Relaxed structures from a DFT study of In on Re's site at the I2 stacking fault on (0001) in Re (P63/mmc)

They can include metastable forms and reference structures, such as a clean host or a free molecule. Learned potentials proposed many of the starting structures, and made any amorphous part.

A guest at one site (InRe143), relaxed in r2SCAN:
144
Lattice="8.2762 -4.7783 0 0 9.5565 0 -1.3794 -0.7964 26.7764" pbc="T T T"
Re 6.897 -3.982 2.202
Re 2.758 -1.593 2.204
Re 5.516 -1.594 2.249
Re 4.136 0.796 2.202
Re 6.896 0.796 2.204
Re -0.001 3.185 2.204
Re 2.758 3.184 2.202
Re 1.378 5.574 2.249
Re 4.137 5.574 2.204
Re 0 7.964 2.202
Re 1.378 0.796 2.266
Re 5.517 3.185 2.251
Re 4.132 -2.389 4.447
Re 6.903 -2.39 4.441
Re -0.005 -0.003 4.445
Re 2.769 -0.002 4.445
Re 5.519 0.01 4.442
Re 1.383 2.399 4.445
Re 4.137 2.389 4.444
Re 6.908 2.388 4.444
Re -0.003 4.773 4.447
Re 2.768 4.774 4.442
Re 5.522 4.788 4.444
Re 1.382 7.173 4.441
Re 5.517 -1.595 6.638
Re 1.379 0.796 6.622
Re 5.517 3.185 6.638
Re 1.378 5.575 6.638
Re 6.893 -3.981 6.714
Re 2.759 -1.597 6.714
Re 4.141 0.796 6.713
Re 6.895 0.797 6.677
Re -0.003 3.188 6.714
Re 2.76 3.188 6.713
Re 4.137 5.573 6.677
Re -0.001 7.96 6.714
Re -0.006 -0.004 8.838
Re 2.768 -0.003 8.837
Re 1.382 2.398 8.837
Re 4.166 -2.393 8.898
Re 6.905 -2.392 8.918
Re 5.538 -0.017 8.898
Re 4.135 2.387 8.913
Re 6.874 2.384 8.899
Re 0.011 4.804 8.898
Re 2.754 4.805 8.898
Re 5.502 4.761 8.899
Re 1.381 7.176 8.918
Re 6.809 -3.983 11.131
Re 2.798 -1.668 11.132
Re 4.225 0.797 11.128
Re -0.045 3.257 11.132
Re 2.803 3.26 11.128
Re -0.045 7.888 11.131
Re 5.526 -1.599 11.187
In 1.381 0.797 11.186
Re 6.898 0.794 11.151
Re 5.504 3.178 11.188
Re 1.378 5.585 11.187
Re 4.136 5.577 11.151
Re 5.485 -3.171 13.395
Re 4.102 -0.774 13.357
Re 6.869 -0.778 13.395
Re 5.551 1.606 13.394
Re 1.38 3.939 13.357
Re 4.166 4.004 13.394
Re 6.933 4.003 13.356
Re -0.004 6.336 13.395
Re 2.761 6.338 13.395
Re 1.378 -0.862 13.488
Re -0.058 1.624 13.488
Re 2.817 1.626 13.493
Re 4.132 -2.385 15.614
Re 6.89 -2.389 15.629
Re -0.002 -0.001 15.632
Re 2.754 -0.002 15.641
Re 5.506 -0.002 15.622
Re 1.375 2.386 15.641
Re 4.139 2.39 15.623
Re 6.897 2.394 15.624
Re 0 4.771 15.614
Re 2.751 4.769 15.622
Re 5.522 4.776 15.624
Re 1.376 7.161 15.629
Re 5.515 -3.187 17.863
Re 1.378 -0.798 17.862
Re 4.145 -0.801 17.874
Re 6.901 -0.792 17.862
Re -0.002 1.593 17.862
Re 2.762 1.595 17.861
Re 5.518 1.592 17.864
Re 1.379 3.99 17.874
Re 4.137 3.983 17.864
Re 6.892 3.979 17.872
Re -0.003 6.369 17.863
Re 2.764 6.372 17.862
Re 4.133 -2.391 20.09
Re 6.892 -2.389 20.074
Re -0.002 -0.001 20.094
Re 2.756 -0.001 20.068
Re 5.514 -0.001 20.072
Re 1.377 2.387 20.068
Re 4.14 2.39 20.095
Re 6.896 2.388 20.071
Re -0.004 4.775 20.09
Re 2.756 4.776 20.072
Re 5.516 4.779 20.071
Re 1.377 7.163 20.074
Re 5.521 -3.185 22.316
Re 1.385 -0.797 22.319
Re 4.14 -0.792 22.314
Re 6.895 -0.797 22.319
Re 0.002 1.598 22.319
Re 2.758 1.592 22.32
Re 5.523 1.593 22.318
Re 1.385 3.981 22.314
Re 4.142 3.987 22.318
Re 6.896 3.981 22.316
Re 0.002 6.373 22.316
Re 2.757 6.37 22.319
Re 4.136 -2.391 24.515
Re 6.895 -2.391 24.548
Re -0.001 -0.001 24.512
Re 5.514 -0.001 24.546
Re 4.137 2.388 24.514
Re -0.003 4.777 24.515
Re 2.756 4.776 24.546
Re 1.377 7.167 24.548
Re 2.756 -0.001 24.551
Re 1.377 2.387 24.551
Re 6.896 2.388 24.551
Re 5.516 4.778 24.551
Re 2.766 -3.18 26.768
Re 5.515 -3.18 26.772
Re -1.371 -0.792 26.764
Re 1.378 -0.791 26.765
Re 4.142 -0.799 26.771
Re 0.003 1.589 26.765
Re 2.767 1.597 26.769
Re 5.516 1.597 26.77
Re -1.371 3.985 26.768
Re 1.379 3.987 26.771
Re 4.141 3.979 26.77
Re 0.003 6.367 26.772

A guest at one site (InRe143), relaxed in r2SCAN:
144
Lattice="8.2762 -4.7783 0 0 9.5565 0 -1.3794 -0.7964 26.7764" pbc="T T T"
Re 4.141 -2.389 0.017
Re 0.002 0.001 0.036
Re 4.138 2.389 0.018
Re 0.002 4.781 0.017
Re 6.886 -3.979 2.219
Re 2.754 -1.593 2.211
Re 5.52 -1.592 2.218
Re 1.387 0.801 2.217
Re 4.137 0.79 2.218
Re 6.89 0.798 2.217
Re -0.002 3.181 2.211
Re 2.753 3.187 2.218
Re 5.519 3.186 2.212
Re 1.381 5.576 2.218
Re 4.136 5.568 2.217
Re -0.002 7.953 2.219
Re 4.133 -2.383 4.427
Re 0.001 0 4.359
Re 4.147 2.394 4.428
Re 0.002 4.771 4.427
Re 6.898 -2.386 4.479
Re 2.762 0.002 4.479
Re 5.519 0.002 4.454
Re 1.383 2.391 4.479
Re 6.899 2.389 4.479
Re 2.761 4.779 4.454
Re 5.518 4.78 4.479
Re 1.383 7.167 4.479
Re 6.887 -3.976 6.619
Re 1.39 0.803 6.619
Re 0 7.952 6.619
Re 2.766 -1.596 6.702
Re 5.509 -1.591 6.678
Re 4.144 0.801 6.677
Re 6.898 0.788 6.677
Re 0.001 3.194 6.702
Re 2.766 3.189 6.677
Re 5.509 3.181 6.7
Re 1.376 5.566 6.678
Re 4.132 5.58 6.677
Re 4.118 -2.374 8.923
Re 6.845 -2.356 8.896
In 0.003 0.002 8.946
Re 2.817 0.034 8.896
Re 5.522 0.001 8.909
Re 6.901 2.328 8.894
Re 1.438 2.422 8.896
Re 4.165 2.405 8.922
Re 0.003 4.754 8.923
Re 2.762 4.781 8.909
Re 5.467 4.812 8.894
Re 1.382 7.106 8.896
Re 2.735 -1.577 11.143
Re 0.002 3.157 11.143
Re 5.54 3.198 11.144
Re 6.847 -3.953 11.236
Re 5.503 -1.584 11.161
Re 1.432 0.827 11.238
Re 4.156 0.804 11.161
Re 6.896 0.778 11.16
Re 2.774 3.197 11.161
Re 1.38 5.557 11.161
Re 4.122 5.583 11.16
Re 0 7.906 11.236
Re 5.509 -3.182 13.391
Re 1.391 -0.802 13.411
Re 4.136 -0.799 13.373
Re 6.904 -0.799 13.363
Re 0.001 1.606 13.411
Re 2.769 1.598 13.383
Re 5.517 1.598 13.374
Re 1.376 3.981 13.373
Re 4.142 3.979 13.374
Re 6.886 3.976 13.396
Re -0.001 6.362 13.391
Re 2.76 6.378 13.363
Re 4.134 -2.391 15.645
Re 6.893 -2.387 15.635
Re -0.003 -0.002 15.639
Re 2.757 0.002 15.633
Re 5.516 -0.001 15.635
Re 1.38 2.387 15.633
Re 4.136 2.388 15.646
Re 6.896 2.39 15.633
Re -0.004 4.776 15.645
Re 2.757 4.778 15.635
Re 5.518 4.777 15.633
Re 1.379 7.163 15.635
Re 5.52 -3.186 17.839
Re 1.381 -0.796 17.841
Re 4.142 -0.796 17.842
Re 0.001 1.594 17.841
Re 5.516 1.592 17.839
Re 1.381 3.985 17.842
Re 4.137 3.981 17.839
Re 0.001 6.374 17.839
Re 6.898 -0.795 17.861
Re 2.757 1.592 17.863
Re 6.896 3.982 17.866
Re 2.761 6.372 17.861
Re 4.138 -2.389 20.083
Re 6.894 -2.394 20.084
Re 0.001 0.001 20.077
Re 2.755 -0.005 20.085
Re 5.511 0.001 20.085
Re 1.373 2.388 20.085
Re 4.14 2.39 20.082
Re 6.895 2.384 20.086
Re 0 4.778 20.083
Re 2.756 4.773 20.085
Re 5.512 4.779 20.086
Re 1.374 7.168 20.084
Re 5.519 -3.186 22.32
Re 1.38 -0.795 22.322
Re 4.14 -0.796 22.315
Re 6.898 -0.797 22.287
Re 0.002 1.592 22.322
Re 2.759 1.593 22.288
Re 5.518 1.594 22.32
Re 1.38 3.983 22.315
Re 4.139 3.982 22.32
Re 6.897 3.982 22.28
Re 0 6.372 22.32
Re 2.759 6.373 22.287
Re 4.131 -2.394 24.539
Re 6.893 -2.385 24.541
Re -0.008 -0.004 24.539
Re 2.755 0.002 24.537
Re 5.517 -0.004 24.538
Re 1.379 2.385 24.537
Re 4.128 2.384 24.544
Re 6.893 2.392 24.536
Re -0.008 4.775 24.539
Re 2.755 4.78 24.538
Re 5.518 4.773 24.536
Re 1.381 7.162 24.541
Re 5.52 -3.184 26.75
Re 1.382 -0.796 26.75
Re 0.001 1.595 26.75
Re 5.518 1.594 26.749
Re 4.14 3.982 26.749
Re 0.003 6.372 26.75
Re 4.141 -0.795 26.758
Re 1.382 3.983 26.758

A guest at one site (InRe143), relaxed in r2SCAN:
144
Lattice="8.2762 -4.7783 0 0 9.5565 0 -1.3794 -0.7964 26.7764" pbc="T T T"
Re 6.892 -3.985 2.248
Re 2.758 -1.595 2.248
Re 5.522 -1.598 2.21
Re 1.376 0.795 2.155
Re 4.138 0.793 2.248
Re 6.894 0.795 2.228
Re -0.002 3.186 2.248
Re 2.756 3.187 2.248
Re 5.508 3.18 2.209
Re 1.377 5.581 2.21
Re 4.136 5.573 2.228
Re -0.005 7.961 2.248
Re 4.149 -2.394 4.443
Re -0.017 -0.01 4.382
Re 2.776 -0.008 4.384
Re 5.529 -0.005 4.445
Re 1.381 2.409 4.384
Re 6.888 2.384 4.444
Re 0.001 4.79 4.443
Re 2.76 4.791 4.445
Re 5.508 4.773 4.444
Re 6.894 -2.387 4.469
Re 4.144 2.393 4.468
Re 1.38 7.164 4.469
Re 6.84 -4.015 6.689
Re 2.812 -1.624 6.689
Re 5.546 -1.611 6.699
In 1.378 0.795 6.673
Re 4.189 0.763 6.689
Re 6.895 0.795 6.689
Re -0.001 3.247 6.689
Re 2.755 3.247 6.689
Re 5.485 3.167 6.7
Re 1.378 5.608 6.699
Re 4.136 5.574 6.689
Re -0.057 7.932 6.689
Re 4.146 -2.391 8.915
Re 6.904 -2.391 8.901
Re 5.527 -0.003 8.916
Re 4.137 2.389 8.903
Re 6.893 2.386 8.915
Re 0.003 4.786 8.915
Re 2.761 4.788 8.916
Re 5.513 4.776 8.915
Re 1.381 7.174 8.901
Re -0.016 -0.009 8.97
Re 2.777 -0.007 8.97
Re 1.382 2.408 8.97
Re 6.896 -3.985 11.146
Re 2.76 -1.591 11.145
Re 4.137 0.794 11.146
Re 0.002 3.185 11.145
Re 2.757 3.186 11.146
Re -0.003 7.965 11.146
Re 5.53 -1.6 11.162
Re 1.38 0.797 11.225
Re 6.897 0.797 11.163
Re 5.504 3.178 11.162
Re 1.379 5.589 11.162
Re 4.138 5.574 11.163
Re 5.516 -3.186 13.389
Re 1.379 -0.802 13.387
Re 4.14 -0.797 13.379
Re 6.897 -0.794 13.387
Re -0.005 1.595 13.387
Re 2.765 1.596 13.39
Re 5.519 1.592 13.388
Re 1.38 3.983 13.379
Re 4.138 3.984 13.388
Re 6.896 3.981 13.377
Re -0.001 6.37 13.389
Re 2.761 6.371 13.387
Re 4.136 -2.39 15.635
Re 6.892 -2.388 15.632
Re -0.002 -0.001 15.633
Re 2.757 0 15.623
Re 5.514 -0.002 15.627
Re 1.378 2.388 15.623
Re 4.14 2.39 15.64
Re 6.895 2.389 15.627
Re -0.002 4.777 15.635
Re 2.755 4.777 15.627
Re 5.516 4.776 15.627
Re 1.378 7.163 15.632
Re 5.52 -3.185 17.844
Re 1.382 -0.796 17.846
Re 4.14 -0.793 17.847
Re 6.898 -0.796 17.847
Re 0.002 1.595 17.846
Re 2.76 1.593 17.848
Re 5.521 1.593 17.846
Re 1.383 3.982 17.847
Re 4.14 3.985 17.846
Re 0.002 6.373 17.844
Re 2.76 6.372 17.847
Re 6.897 3.982 17.85
Re 4.138 -2.391 20.07
Re 6.897 -2.391 20.089
Re 0 0 20.066
Re 2.757 -0.001 20.089
Re 5.516 -0.002 20.084
Re 1.378 2.388 20.089
Re 4.137 2.389 20.07
Re 6.895 2.388 20.089
Re -0.002 4.78 20.07
Re 2.756 4.778 20.084
Re 5.516 4.777 20.089
Re 1.378 7.168 20.089
Re 5.517 -3.182 22.309
Re 1.38 -0.793 22.301
Re 4.142 -0.797 22.304
Re 6.902 -0.793 22.303
Re 0.003 1.591 22.301
Re 2.765 1.596 22.305
Re 5.518 1.595 22.305
Re 1.381 3.985 22.304
Re 4.14 3.981 22.305
Re 6.902 3.985 22.299
Re 0.003 6.369 22.309
Re 2.764 6.374 22.303
Re 6.894 -2.391 24.531
Re 2.757 0 24.53
Re 5.515 -0.003 24.534
Re 1.378 2.387 24.53
Re 6.894 2.387 24.53
Re 2.755 4.777 24.534
Re 5.515 4.777 24.53
Re 1.377 7.165 24.531
Re 4.134 -2.391 24.56
Re -0.003 -0.002 24.576
Re 4.136 2.388 24.559
Re -0.003 4.776 24.56
Re 5.521 -3.185 26.753
Re 1.388 -0.798 26.761
Re 4.141 -0.791 26.76
Re 6.896 -0.798 26.763
Re 0.003 1.601 26.761
Re 2.759 1.593 26.757
Re 5.523 1.592 26.76
Re 1.386 3.982 26.76
Re 4.141 3.987 26.76
Re 6.894 3.98 26.763
Re 0.002 6.374 26.753
Re 2.757 6.371 26.763

A guest at one site (InRe143), relaxed in r2SCAN:
144
Lattice="8.2762 -4.7783 0 0 9.5565 0 -1.3794 -0.7964 26.7764" pbc="T T T"
Re 6.898 -2.387 0.009
Re 4.142 2.391 0.006
Re 1.382 7.168 0.009
Re 6.841 -4.02 2.228
Re 2.813 -1.62 2.229
Re 5.545 -1.611 2.225
In 1.377 0.795 2.219
Re 4.187 0.759 2.229
Re 6.895 0.793 2.229
Re 0.003 3.246 2.229
Re 2.751 3.247 2.229
Re 5.484 3.166 2.225
Re 1.377 5.608 2.225
Re 4.134 5.575 2.229
Re -0.061 7.935 2.228
Re 6.898 -2.389 4.443
Re 4.142 2.391 4.446
Re 1.381 7.168 4.443
Re 4.149 -2.392 4.465
Re -0.014 -0.008 4.52
Re 2.774 -0.006 4.52
Re 5.528 -0.006 4.464
Re 1.382 2.405 4.52
Re 6.889 2.385 4.463
Re 0.003 4.789 4.465
Re 2.759 4.79 4.464
Re 5.51 4.773 4.463
Re 6.893 -3.987 6.67
Re 2.76 -1.595 6.67
Re 5.525 -1.598 6.704
Re 4.138 0.791 6.671
Re 6.896 0.796 6.693
Re -0.001 3.188 6.67
Re 2.754 3.188 6.671
Re 5.506 3.179 6.703
Re 1.378 5.584 6.704
Re 4.137 5.574 6.693
Re -0.007 7.963 6.67
Re 1.378 0.795 6.768
Re 4.139 -2.389 8.916
Re 6.901 -2.389 8.92
Re -0.004 -0.002 8.917
Re 2.767 -0.002 8.919
Re 5.519 0.003 8.916
Re 1.381 2.397 8.919
Re 4.139 2.39 8.92
Re 6.901 2.389 8.916
Re 0 4.779 8.916
Re 2.763 4.778 8.916
Re 5.519 4.782 8.916
Re 1.382 7.171 8.92
Re 5.516 -1.591 11.146
Re 1.379 0.796 11.132
Re 5.519 3.186 11.147
Re 1.38 5.573 11.146
Re 6.894 -3.983 11.168
Re 2.759 -1.594 11.169
Re 4.14 0.798 11.167
Re 6.897 0.795 11.162
Re 0 3.187 11.169
Re 2.761 3.187 11.167
Re 4.137 5.575 11.162
Re -0.002 7.962 11.168
Re 5.517 -3.183 13.376
Re 1.379 -0.794 13.378
Re 4.14 -0.795 13.38
Re 6.896 -0.799 13.379
Re 0.002 1.591 13.378
Re 2.759 1.593 13.38
Re 5.519 1.595 13.378
Re 1.381 3.983 13.38
Re 4.141 3.983 13.378
Re 6.895 3.981 13.382
Re 0.001 6.369 13.376
Re 2.756 6.371 13.379
Re 4.137 -2.392 15.625
Re 6.897 -2.391 15.631
Re -0.002 -0.001 15.621
Re 2.757 -0.002 15.633
Re 5.516 0 15.629
Re 1.377 2.389 15.633
Re 4.135 2.387 15.624
Re 6.896 2.388 15.633
Re -0.003 4.779 15.625
Re 2.758 4.777 15.629
Re 5.516 4.778 15.633
Re 1.378 7.169 15.631
Re 5.518 -3.183 17.845
Re 1.38 -0.793 17.838
Re 4.141 -0.796 17.841
Re 6.9 -0.795 17.838
Re 0.003 1.592 17.838
Re 2.762 1.595 17.843
Re 5.518 1.594 17.841
Re 1.381 3.985 17.841
Re 4.14 3.982 17.841
Re 6.899 3.983 17.836
Re 0.003 6.37 17.845
Re 2.762 6.373 17.838
Re 4.135 -2.39 20.09
Re 6.895 -2.39 20.073
Re -0.001 -0.001 20.108
Re 2.758 0 20.073
Re 5.516 -0.001 20.077
Re 1.379 2.389 20.073
Re 4.137 2.388 20.09
Re 6.895 2.388 20.073
Re -0.002 4.776 20.09
Re 2.757 4.778 20.077
Re 5.516 4.777 20.073
Re 1.378 7.166 20.073
Re 5.52 -3.184 22.291
Re 1.386 -0.797 22.3
Re 4.141 -0.792 22.299
Re 6.897 -0.797 22.302
Re 0.003 1.599 22.3
Re 2.761 1.594 22.295
Re 5.523 1.593 22.299
Re 1.384 3.982 22.299
Re 4.141 3.986 22.299
Re 6.895 3.981 22.303
Re 0.003 6.373 22.291
Re 2.758 6.371 22.302
Re 4.143 -2.395 24.533
Re -0.002 -0.001 24.477
Re 5.515 -0.002 24.538
Re 4.127 2.383 24.533
Re -0.002 4.785 24.533
Re 2.756 4.777 24.538
Re 6.894 -2.389 24.559
Re 2.758 -0.004 24.56
Re 1.375 2.39 24.56
Re 6.891 2.387 24.56
Re 5.512 4.774 24.56
Re 1.378 7.165 24.559
Re 1.399 -0.804 26.702
Re 0.003 1.614 26.702
Re 6.879 3.972 26.7
Re 2.769 -3.19 26.757
Re 4.151 -0.801 26.76
Re 5.51 1.587 26.76
Re -1.378 3.993 26.757
Re 1.381 3.995 26.76
Re 4.129 3.979 26.76

A guest at one site (InRe143), relaxed in r2SCAN:
144
Lattice="8.2762 -4.7783 0 0 9.5565 0 -1.3794 -0.7964 26.7764" pbc="T T T"
Re 4.112 -2.37 -0.002
In 0.003 0.002 0.004
Re 4.172 2.409 -0.001
Re 0.003 4.747 -0.002
Re 2.756 -1.595 2.21
Re 5.507 -1.588 2.239
Re 4.147 0.799 2.236
Re 6.895 0.784 2.236
Re -0.003 3.184 2.21
Re 2.765 3.192 2.236
Re 5.514 3.183 2.215
Re 1.378 5.564 2.239
Re 4.127 5.579 2.236
Re 6.877 -3.974 2.297
Re 1.398 0.807 2.299
Re -0.003 7.942 2.297
Re 6.897 -2.387 4.44
Re 2.762 0.003 4.44
Re 1.384 2.39 4.44
Re 6.899 2.387 4.44
Re 5.517 4.781 4.44
Re 1.382 7.167 4.44
Re 4.132 -2.384 4.461
Re -0.001 -0.001 4.515
Re 5.519 0.001 4.46
Re 4.147 2.394 4.46
Re 0.001 4.771 4.461
Re 2.76 4.78 4.46
Re 6.892 -3.981 6.698
Re 2.757 -1.595 6.708
Re 5.517 -1.593 6.696
Re 1.381 0.797 6.694
Re 4.136 0.793 6.699
Re 6.893 0.797 6.699
Re -0.002 3.185 6.708
Re 2.755 3.185 6.699
Re 5.514 3.184 6.704
Re 1.379 5.574 6.696
Re 4.137 5.572 6.699
Re -0.002 7.959 6.698
Re 4.14 -2.389 8.904
Re 6.898 -2.387 8.913
Re 0.001 0 8.888
Re 2.76 0 8.913
Re 5.519 0 8.911
Re 1.38 2.39 8.913
Re 4.138 2.389 8.902
Re 6.896 2.39 8.913
Re 0.002 4.78 8.904
Re 2.76 4.779 8.911
Re 5.518 4.777 8.913
Re 1.382 7.167 8.913
Re 6.897 -3.982 11.163
Re 2.759 -1.592 11.157
Re 5.516 -1.595 11.163
Re 1.379 0.796 11.166
Re 4.138 0.795 11.161
Re 6.896 0.797 11.162
Re 0.001 3.185 11.157
Re 2.757 3.186 11.161
Re 5.513 3.183 11.157
Re 1.377 5.575 11.163
Re 4.138 5.573 11.162
Re 0 7.964 11.163
Re 5.519 -3.189 13.384
Re 1.379 -0.796 13.385
Re 4.138 -0.797 13.38
Re 6.897 -0.798 13.369
Re 0 1.592 13.385
Re 2.759 1.593 13.371
Re 5.518 1.593 13.384
Re 1.379 3.982 13.38
Re 4.139 3.982 13.384
Re 6.894 3.98 13.363
Re -0.002 6.374 13.384
Re 2.757 6.372 13.369
Re 4.135 -2.392 15.623
Re 6.894 -2.387 15.625
Re -0.004 -0.002 15.62
Re 2.756 0.001 15.623
Re 5.517 -0.002 15.623
Re 1.379 2.386 15.623
Re 4.131 2.385 15.625
Re 6.894 2.391 15.62
Re -0.004 4.777 15.623
Re 2.757 4.779 15.623
Re 5.518 4.775 15.62
Re 1.38 7.164 15.625
Re 5.52 -3.184 17.832
Re 1.382 -0.795 17.833
Re 4.14 -0.796 17.839
Re 0.002 1.594 17.833
Re 5.518 1.594 17.833
Re 1.381 3.984 17.839
Re 4.139 3.982 17.833
Re 0.003 6.373 17.832
Re 6.899 -0.795 17.86
Re 2.76 1.593 17.86
Re 6.899 3.983 17.88
Re 2.761 6.372 17.86
Re 4.14 -2.388 20.073
Re 6.895 -2.393 20.066
Re 0.006 0.003 20.075
Re 2.757 -0.005 20.071
Re 5.513 0.002 20.071
Re 1.374 2.39 20.071
Re 4.139 2.39 20.069
Re 6.895 2.382 20.072
Re 0.002 4.779 20.073
Re 2.758 4.774 20.071
Re 5.51 4.78 20.072
Re 1.375 7.167 20.066
Re 6.898 3.983 22.229
Re 5.519 -3.183 22.33
Re 1.384 -0.791 22.33
Re 4.141 -0.795 22.308
Re 6.899 -0.805 22.291
Re 0.007 1.594 22.33
Re 2.771 1.6 22.291
Re 5.522 1.591 22.329
Re 1.382 3.984 22.308
Re 4.139 3.987 22.329
Re 0.003 6.371 22.33
Re 2.752 6.377 22.291
Re 4.127 -2.387 24.529
Re 0.014 0.008 24.477
Re 2.766 0.004 24.533
Re 5.517 -0.012 24.533
Re 1.387 2.394 24.533
Re 6.894 2.373 24.479
Re -0.003 4.767 24.529
Re 2.748 4.784 24.533
Re 5.502 4.784 24.479
Re 6.895 -2.389 24.556
Re 4.132 2.385 24.551
Re 1.379 7.165 24.556
Re 5.464 -3.158 26.765
Re 1.434 -0.757 26.766
Re 4.143 -0.797 26.768
Re 5.527 1.532 26.766
Re 0.062 1.62 26.766
Re 1.381 3.986 26.768
Re 4.091 4.02 26.766
Re -0.002 6.311 26.765
